Relaxed structures from a DFT study of HexSH adsorbed on β-Si3N4(0001) with 6.0 F and 6.0 NH per nm²

They can include metastable forms and reference structures, such as a clean host or a free molecule. Learned potentials proposed many of the starting structures, and made any amorphous part.

A slab (C6F9H41N60SSi45), relaxed in r2SCAN+rVV10 with the first 60 atoms held:
162
Lattice="13.1581 0 0 -6.5791 11.3953 0 0 0 32" pbc="T T F"
H 10.907 0.976 5
H 6.859 1.361 5
H 1.971 1.461 5
H 4.328 4.775 5
H 0.28 5.159 5
H 8.55 5.26 5
H -2.251 8.573 5
H 6.859 8.957 5
H 1.971 9.058 5
H 4.546 1.866 5.36
H -0.657 2.727 5.36
H 9.268 3.005 5.359
H -2.033 5.664 5.36
H 5.922 6.525 5.36
H 2.689 6.803 5.359
H 4.546 9.463 5.36
H -0.657 10.323 5.36
H -3.89 10.602 5.359
N 8.772 0 6.197
Si 10.487 0.212 6.197
Si 7.731 1.379 6.197
Si 1.52 2.207 6.197
N -0.203 2.392 6.197
N 4.609 2.426 6.197
N 8.752 2.779 6.197
N 2.193 3.798 6.197
Si 3.908 4.011 6.197
Si 1.152 5.177 6.197
Si 8.099 6.006 6.197
N -1.97 6.225 6.197
N 6.376 6.191 6.197
N 2.173 6.577 6.197
N -4.386 7.597 6.197
Si -2.672 7.809 6.197
Si 7.731 8.975 6.197
Si 1.52 9.804 6.197
N -0.203 9.989 6.197
N 4.609 10.023 6.197
N -4.406 10.375 6.197
N 4.386 0 7.649
N 10.985 1.02 7.649
N 1.97 1.372 7.649
N 6.782 1.406 7.649
Si 5.059 1.591 7.649
Si -1.152 2.42 7.649
Si 9.251 3.586 7.649
N -2.193 3.799 7.649
N 4.406 4.818 7.649
N 0.203 5.205 7.649
N 8.549 5.171 7.649
Si -1.52 5.389 7.649
Si 5.427 6.218 7.649
Si 2.672 7.384 7.649
N 4.386 7.597 7.649
N -2.173 8.617 7.649
N 1.97 8.969 7.649
N 6.782 9.003 7.649
Si 5.059 9.188 7.649
Si -1.152 10.017 7.649
Si -3.908 11.183 7.649
N 8.772 0 9.104
Si 10.489 0.201 9.091
Si 7.738 1.386 9.091
Si 1.509 2.21 9.094
N -0.219 2.388 9.103
N 4.622 2.414 9.106
N 8.755 2.795 9.101
N 2.193 3.797 9.105
Si 3.911 3.998 9.094
Si 1.16 5.183 9.093
Si 8.088 6.011 9.091
N -1.957 6.215 9.104
N 6.359 6.184 9.105
N 2.177 6.591 9.104
N -4.386 7.598 9.103
Si -2.669 7.8 9.093
Si 7.74 8.984 9.093
Si 1.509 9.807 9.093
N -0.218 9.984 9.104
N 4.621 10.011 9.105
N -4.403 10.393 9.105
N 10.953 1.026 10.535
N 1.986 1.396 10.541
N 6.795 1.378 10.535
N 4.374 4.818 10.542
N 0.215 5.171 10.537
N 8.571 5.198 10.535
N -2.206 8.624 10.537
N 1.991 8.992 10.537
N 6.796 8.972 10.538
Si 5.076 1.59 10.579
Si -1.167 2.409 10.566
Si 9.245 3.605 10.564
Si -1.501 5.389 10.57
Si 5.415 6.199 10.572
Si 2.665 7.398 10.571
Si 5.079 9.181 10.569
Si -1.163 10.004 10.571
Si -3.914 11.2 10.573
N 4.386 0 10.669
N -2.195 3.802 10.665
N 4.387 7.593 10.672
N -0.155 2.369 11.942
N 8.704 2.74 11.938
N 6.438 6.151 11.946
N -1.968 6.296 11.946
N 2.11 6.54 11.946
N -0.143 9.958 11.947
N 4.616 10.09 11.944
Si 10.47 0.222 11.977
Si 7.741 1.35 11.969
Si 1.529 2.218 11.984
N 4.606 2.485 11.959
Si 3.886 4.014 11.987
Si 1.149 5.146 11.983
Si 8.125 6.021 11.978
Si -2.69 7.826 11.983
Si 7.732 8.951 11.983
Si 1.543 9.813 11.981
N -4.461 10.34 11.95
N 2.191 3.793 12.14
N -4.384 7.599 12.132
N 2.2 11.391 12.129
H 4.568 1.936 12.822
H -0.621 2.616 12.807
H 9.202 2.974 12.788
H -1.932 5.775 12.814
H 5.974 6.402 12.81
H 2.56 6.818 12.809
H 4.645 9.569 12.811
H -0.612 10.221 12.806
H -3.982 10.598 12.806
F 6.797 1.33 13.25
F 10.928 1.056 13.256
F 1.976 1.392 13.269
F 4.342 4.867 13.258
F 0.192 5.129 13.258
F 8.622 5.208 13.256
F -2.229 8.662 13.257
F 6.77 8.923 13.256
F 2.042 8.997 13.258
H 10.665 3.837 14.231
H 8.194 3.281 14.649
H 5.812 3.148 14.825
S 4.37 0.655 15.083
C 10.85 3.636 15.293
H 11.141 2.587 15.38
H 6.63 0.877 15.623
H 3.387 1.411 15.598
H -1.458 4.252 15.595
C 8.397 3.111 15.711
H 8.633 2.045 15.816
C 5.855 2.885 15.886
C 5.75 1.375 16.03
H 9.356 5.002 16.022
C 9.608 3.941 16.12
H 4.979 3.344 16.357
C 7.134 3.467 16.491
H 7.035 4.558 16.505
H 5.655 1.081 17.077
H 9.825 3.774 17.181
H 7.235 3.157 17.538

A slab (C6F9H41N60SSi45), relaxed in r2SCAN+rVV10 with the first 60 atoms held:
162
Lattice="13.1581 0 0 -6.5791 11.3953 0 0 0 32" pbc="T T F"
H 10.907 0.976 5
H 6.859 1.361 5
H 1.971 1.461 5
H 4.328 4.775 5
H 0.28 5.159 5
H 8.55 5.26 5
H -2.251 8.573 5
H 6.859 8.957 5
H 1.971 9.058 5
H 4.546 1.866 5.36
H -0.657 2.727 5.36
H 9.268 3.005 5.359
H -2.033 5.664 5.36
H 5.922 6.525 5.36
H 2.689 6.803 5.359
H 4.546 9.463 5.36
H -0.657 10.323 5.36
H -3.89 10.602 5.359
N 8.772 0 6.197
Si 10.487 0.212 6.197
Si 7.731 1.379 6.197
Si 1.52 2.207 6.197
N -0.203 2.392 6.197
N 4.609 2.426 6.197
N 8.752 2.779 6.197
N 2.193 3.798 6.197
Si 3.908 4.011 6.197
Si 1.152 5.177 6.197
Si 8.099 6.006 6.197
N -1.97 6.225 6.197
N 6.376 6.191 6.197
N 2.173 6.577 6.197
N -4.386 7.597 6.197
Si -2.672 7.809 6.197
Si 7.731 8.975 6.197
Si 1.52 9.804 6.197
N -0.203 9.989 6.197
N 4.609 10.023 6.197
N -4.406 10.375 6.197
N 4.386 0 7.649
N 10.985 1.02 7.649
N 1.97 1.372 7.649
N 6.782 1.406 7.649
Si 5.059 1.591 7.649
Si -1.152 2.42 7.649
Si 9.251 3.586 7.649
N -2.193 3.799 7.649
N 4.406 4.818 7.649
N 0.203 5.205 7.649
N 8.549 5.171 7.649
Si -1.52 5.389 7.649
Si 5.427 6.218 7.649
Si 2.672 7.384 7.649
N 4.386 7.597 7.649
N -2.173 8.617 7.649
N 1.97 8.969 7.649
N 6.782 9.003 7.649
Si 5.059 9.188 7.649
Si -1.152 10.017 7.649
Si -3.908 11.183 7.649
N 8.771 0 9.106
Si 10.488 0.201 9.092
Si 7.739 1.387 9.092
Si 1.51 2.21 9.094
N -0.218 2.389 9.103
N 4.623 2.416 9.102
N 8.755 2.796 9.103
N 2.194 3.798 9.106
Si 3.911 3.998 9.094
Si 1.16 5.184 9.093
Si 8.088 6.012 9.092
N -1.957 6.215 9.104
N 6.359 6.185 9.105
N 2.178 6.592 9.105
N -4.386 7.598 9.104
Si -2.669 7.8 9.093
Si 7.739 8.985 9.094
Si 1.508 9.807 9.093
N -0.219 9.984 9.102
N 4.62 10.011 9.105
N -4.404 10.393 9.104
N 10.951 1.027 10.534
N 1.985 1.397 10.542
N 6.795 1.384 10.538
N 4.38 4.813 10.545
N 0.215 5.173 10.537
N 8.57 5.2 10.537
N -2.202 8.622 10.539
N 1.985 8.994 10.541
N 6.797 8.976 10.541
Si 5.076 1.586 10.568
Si -1.168 2.409 10.565
Si 9.245 3.608 10.567
Si -1.501 5.388 10.569
Si 5.415 6.201 10.573
Si 2.663 7.402 10.572
Si 5.08 9.183 10.571
Si -1.164 10.005 10.567
Si -3.915 11.2 10.573
N 4.385 0 10.658
N -2.195 3.802 10.664
N 4.385 7.595 10.672
N -0.154 2.369 11.941
N 8.702 2.747 11.943
N 6.437 6.157 11.947
N -1.97 6.292 11.945
N 2.111 6.542 11.948
N -0.147 9.976 11.945
N 4.612 10.092 11.945
Si 10.469 0.226 11.978
Si 7.739 1.358 11.976
Si 1.529 2.221 11.982
N 4.592 2.472 11.951
Si 3.886 4.01 11.987
Si 1.149 5.149 11.983
Si 8.123 6.024 11.98
Si -2.688 7.825 11.985
Si 7.735 8.957 11.986
Si 1.538 9.821 11.983
N -4.455 10.344 11.953
N 8.777 0.002 12.134
N 2.191 3.797 12.138
N -4.383 7.601 12.135
H 4.484 1.87 12.764
H -0.622 2.612 12.806
H 9.172 3.004 12.803
H -1.94 5.769 12.812
H 5.973 6.411 12.811
H 2.555 6.824 12.813
H 4.648 9.574 12.813
H -0.614 10.323 12.777
H -3.962 10.601 12.804
F 10.937 1.063 13.253
F 6.805 1.346 13.265
F 1.989 1.415 13.276
F 4.351 4.849 13.264
F 0.191 5.129 13.258
F 8.61 5.204 13.258
F -2.219 8.649 13.264
F 6.77 8.927 13.256
F 2.033 9.002 13.26
H 5.193 2.338 14.729
H 9.787 3.727 14.723
S 4.282 0.095 14.842
H -1.062 10.989 15.001
H 9.146 1.299 15.174
H 7.318 2.933 15.255
H 11.121 2.785 15.406
C 4.627 1.777 15.474
H 3.635 2.225 15.551
C 10.121 3.175 15.605
C 9.15 2.058 15.964
H 6.959 0.531 16.129
C 7.722 2.54 16.195
H 10.198 3.903 16.416
C 6.826 1.431 16.741
C 5.343 1.795 16.82
H 9.506 1.548 16.867
H 7.725 3.379 16.902
H 5.249 2.805 17.236
H 4.822 1.121 17.504
H 7.179 1.158 17.74

A slab (C6F9H41N60SSi45), relaxed in r2SCAN+rVV10 with the first 60 atoms held:
162
Lattice="13.1581 0 0 -6.5791 11.3953 0 0 0 32" pbc="T T F"
H 10.907 0.976 5
H 6.859 1.361 5
H 1.971 1.461 5
H 4.328 4.775 5
H 0.28 5.159 5
H 8.55 5.26 5
H -2.251 8.573 5
H 6.859 8.957 5
H 1.971 9.058 5
H 4.546 1.866 5.36
H -0.657 2.727 5.36
H 9.268 3.005 5.359
H -2.033 5.664 5.36
H 5.922 6.525 5.36
H 2.689 6.803 5.359
H 4.546 9.463 5.36
H -0.657 10.323 5.36
H -3.89 10.602 5.359
N 8.772 0 6.197
Si 10.487 0.212 6.197
Si 7.731 1.379 6.197
Si 1.52 2.207 6.197
N -0.203 2.392 6.197
N 4.609 2.426 6.197
N 8.752 2.779 6.197
N 2.193 3.798 6.197
Si 3.908 4.011 6.197
Si 1.152 5.177 6.197
Si 8.099 6.006 6.197
N -1.97 6.225 6.197
N 6.376 6.191 6.197
N 2.173 6.577 6.197
N -4.386 7.597 6.197
Si -2.672 7.809 6.197
Si 7.731 8.975 6.197
Si 1.52 9.804 6.197
N -0.203 9.989 6.197
N 4.609 10.023 6.197
N -4.406 10.375 6.197
N 4.386 0 7.649
N 10.985 1.02 7.649
N 1.97 1.372 7.649
N 6.782 1.406 7.649
Si 5.059 1.591 7.649
Si -1.152 2.42 7.649
Si 9.251 3.586 7.649
N -2.193 3.799 7.649
N 4.406 4.818 7.649
N 0.203 5.205 7.649
N 8.549 5.171 7.649
Si -1.52 5.389 7.649
Si 5.427 6.218 7.649
Si 2.672 7.384 7.649
N 4.386 7.597 7.649
N -2.173 8.617 7.649
N 1.97 8.969 7.649
N 6.782 9.003 7.649
Si 5.059 9.188 7.649
Si -1.152 10.017 7.649
Si -3.908 11.183 7.649
N 8.771 0 9.104
Si 10.488 0.202 9.093
Si 7.738 1.386 9.093
Si 1.51 2.21 9.093
N -0.218 2.386 9.104
N 4.622 2.415 9.104
N 8.757 2.794 9.103
N 2.193 3.798 9.104
Si 3.91 3.999 9.093
Si 1.161 5.184 9.092
Si 8.088 6.01 9.092
N -1.957 6.215 9.103
N 6.359 6.185 9.106
N 2.177 6.592 9.104
N -4.387 7.598 9.104
Si -2.67 7.8 9.092
Si 7.738 8.983 9.093
Si 1.507 9.808 9.09
N -0.22 9.983 9.105
N 4.621 10.012 9.105
N -4.403 10.391 9.104
N 10.95 1.026 10.537
N 1.993 1.397 10.537
N 6.794 1.378 10.539
N 4.372 4.822 10.54
N 0.217 5.173 10.538
N 8.573 5.197 10.535
N -2.208 8.622 10.538
N 1.994 8.997 10.532
N 6.793 8.972 10.538
Si 5.076 1.586 10.571
Si -1.162 2.404 10.569
Si 9.249 3.605 10.565
Si -1.5 5.386 10.567
Si 5.415 6.202 10.573
Si 2.664 7.403 10.57
Si 5.076 9.186 10.572
Si -1.161 10.001 10.578
Si -3.912 11.198 10.57
N -2.189 3.799 10.665
N 4.386 7.596 10.676
N -2.192 11.394 10.668
N -0.143 2.353 11.945
N 4.604 2.489 11.948
N 8.703 2.748 11.939
N 6.434 6.148 11.949
N -1.971 6.291 11.942
N 2.112 6.542 11.946
N 4.609 10.096 11.947
N -4.461 10.338 11.946
Si 10.462 0.23 11.983
Si 7.733 1.364 11.981
Si 1.544 2.215 11.983
Si 3.885 4.02 11.983
Si 1.15 5.149 11.983
Si 8.12 6.013 11.98
Si -2.7 7.817 11.975
Si 7.729 8.95 11.981
Si 1.538 9.822 11.972
N -0.146 9.951 11.953
N 8.768 0.006 12.136
N 2.191 3.796 12.136
N 8.766 7.593 12.13
H 4.6 1.951 12.807
H -0.61 2.588 12.812
H 9.136 3.039 12.807
H -1.951 5.764 12.806
H 5.972 6.398 12.815
H 2.581 6.805 12.804
H 4.618 9.564 12.81
H -0.588 10.223 12.834
H -4.005 10.616 12.808
F 2.065 8.999 13.232
F 10.923 1.069 13.259
F 2.039 1.397 13.257
F 6.794 1.39 13.266
F 4.345 4.858 13.259
F 0.192 5.134 13.259
F 8.622 5.198 13.256
F -2.25 8.634 13.266
F 6.774 8.934 13.258
H 4.464 7.198 14.385
H -0.263 8.096 14.838
H 2.048 7.384 15.003
S -1.323 10.893 15.121
C 4.687 7.445 15.428
H 3.669 9.339 15.354
H 5.699 7.85 15.465
H 6.346 0.082 15.64
H 1.385 9.781 15.593
C -0.228 8.398 15.889
H -2.317 8.948 15.942
H 4.673 6.506 15.986
C 2.245 7.859 15.97
C 3.658 8.43 15.966
C 1.167 8.909 16.218
C -1.346 9.394 16.162
H -0.436 7.498 16.482
H 2.171 7.059 16.717
H 3.933 8.744 16.979
H -1.357 9.707 17.208
H 1.207 9.251 17.26
